Relaxed crystal structures

TiWB2 (Pmma), relaxed in r2SCAN:
{"group": "Pmma", "cell": {"a": 3.069, "b": 3.191, "c": 8.393}, "sites": [["Ti", "2e", 0.25, 0, 0.1448], ["W", "2f", 0.25, 0.5, 0.6467], ["B", "2e", 0.25, 0, 0.4365], ["B", "2f", 0.25, 0.5, 0.941]]}

Ti2W5Co (P4/mmm), relaxed in r2SCAN:
{"group": "P4/mmm", "cell": {"a": 3.136, "c": 12.472}, "sites": [["Co", "1a", 0, 0, 0], ["Ti", "2h", 0.5, 0.5, 0.1165], ["W", "2g", 0, 0, 0.2461], ["W", "2h", 0.5, 0.5, 0.3712], ["W", "1b", 0, 0, 0.5]]}

Ti2W5Tc (P4/mmm), relaxed in r2SCAN:
{"group": "P4/mmm", "cell": {"a": 3.146, "c": 12.612}, "sites": [["Tc", "1a", 0, 0, 0], ["Ti", "2h", 0.5, 0.5, 0.1192], ["W", "2g", 0, 0, 0.2511], ["W", "2h", 0.5, 0.5, 0.3731], ["W", "1b", 0, 0, 0.5]]}

Ti2W3Tc (P4/mmm), relaxed in PBEsol:
{"group": "P4/mmm", "cell": {"a": 3.113, "c": 9.413}, "sites": [["Tc", "1a", 0, 0, 0], ["Ti", "2h", 0.5, 0.5, 0.1587], ["W", "2g", 0, 0, 0.3338], ["W", "1d", 0.5, 0.5, 0.5]]}

Ti2W3Ni (P4/mmm), relaxed in r2SCAN:
{"group": "P4/mmm", "cell": {"a": 3.133, "c": 9.223}, "sites": [["Ni", "1a", 0, 0, 0], ["Ti", "2h", 0.5, 0.5, 0.1574], ["W", "2g", 0, 0, 0.3279], ["W", "1d", 0.5, 0.5, 0.5]]}

TiVW4 (P4/mmm), relaxed in r2SCAN:
{"group": "P4/mmm", "cell": {"a": 3.129, "c": 9.437}, "sites": [["Ti", "1a", 0, 0, 0], ["W", "2h", 0.5, 0.5, 0.1748], ["W", "2g", 0, 0, 0.3369], ["V", "1d", 0.5, 0.5, 0.5]]}

Ti2W4Tc (I4/mmm), relaxed in PBEsol:
{"group": "I4/mmm", "cell": {"a": 3.129, "c": 21.85}, "sites": [["Tc", "2a", 0, 0, 0], ["Ti", "4e", 0, 0, 0.4317], ["W", "4e", 0, 0, 0.1431], ["W", "4e", 0, 0, 0.2873]]}

Ti2W4Tc (I4/mmm), relaxed in r2SCAN:
{"group": "I4/mmm", "cell": {"a": 3.147, "c": 22.009}, "sites": [["Tc", "2a", 0, 0, 0], ["Ti", "4e", 0, 0, 0.4318], ["W", "4e", 0, 0, 0.1438], ["W", "4e", 0, 0, 0.2872]]}

Ti2W4Tc (Amm2), relaxed in r2SCAN:
{"group": "Amm2", "cell": {"a": 4.442, "b": 4.444, "c": 22.05}, "sites": [["Ti", "2a", 0, 0, 0], ["Ti", "2a", 0, 0, 0.1358], ["Ti", "2b", 0.5, 0, 0.3534], ["Ti", "2b", 0.5, 0, 0.636], ["W", "2a", 0, 0, 0.2798], ["W", "2a", 0, 0, 0.4249], ["W", "2a", 0, 0, 0.7109], ["W", "2a", 0, 0, 0.8548], ["W", "2b", 0.5, 0, 0.2118], ["W", "2b", 0.5, 0, 0.4968], ["W", "2b", 0.5, 0, 0.7799], ["W", "2b", 0.5, 0, 0.9249], ["Tc", "2a", 0, 0, 0.5668], ["Tc", "2b", 0.5, 0, 0.0668]]}

Ti2W4Tc (Cmmm), relaxed in r2SCAN:
{"group": "Cmmm", "cell": {"a": 4.438, "b": 31.302, "c": 3.131}, "sites": [["W", "2a", 0, 0, 0], ["W", "2c", 0.5, 0, 0.5], ["Ti", "4i", 0, 0.4279, 0], ["W", "4j", 0, 0.0719, 0.5], ["W", "4i", 0, 0.1447, 0], ["W", "4j", 0, 0.3564, 0.5], ["Ti", "4i", 0, 0.2837, 0], ["Tc", "4j", 0, 0.2138, 0.5]]}

Ti2W4Tc (R-3m), relaxed in r2SCAN:
{"group": "R-3m", "cell": {"a": 4.408, "c": 19.45}, "sites": [["Tc", "3a", 0, 0, 0], ["W", "6c", 0, 0, 0.1401], ["Ti", "6c", 0, 0, 0.288], ["W", "6c", 0, 0, 0.4315]]}
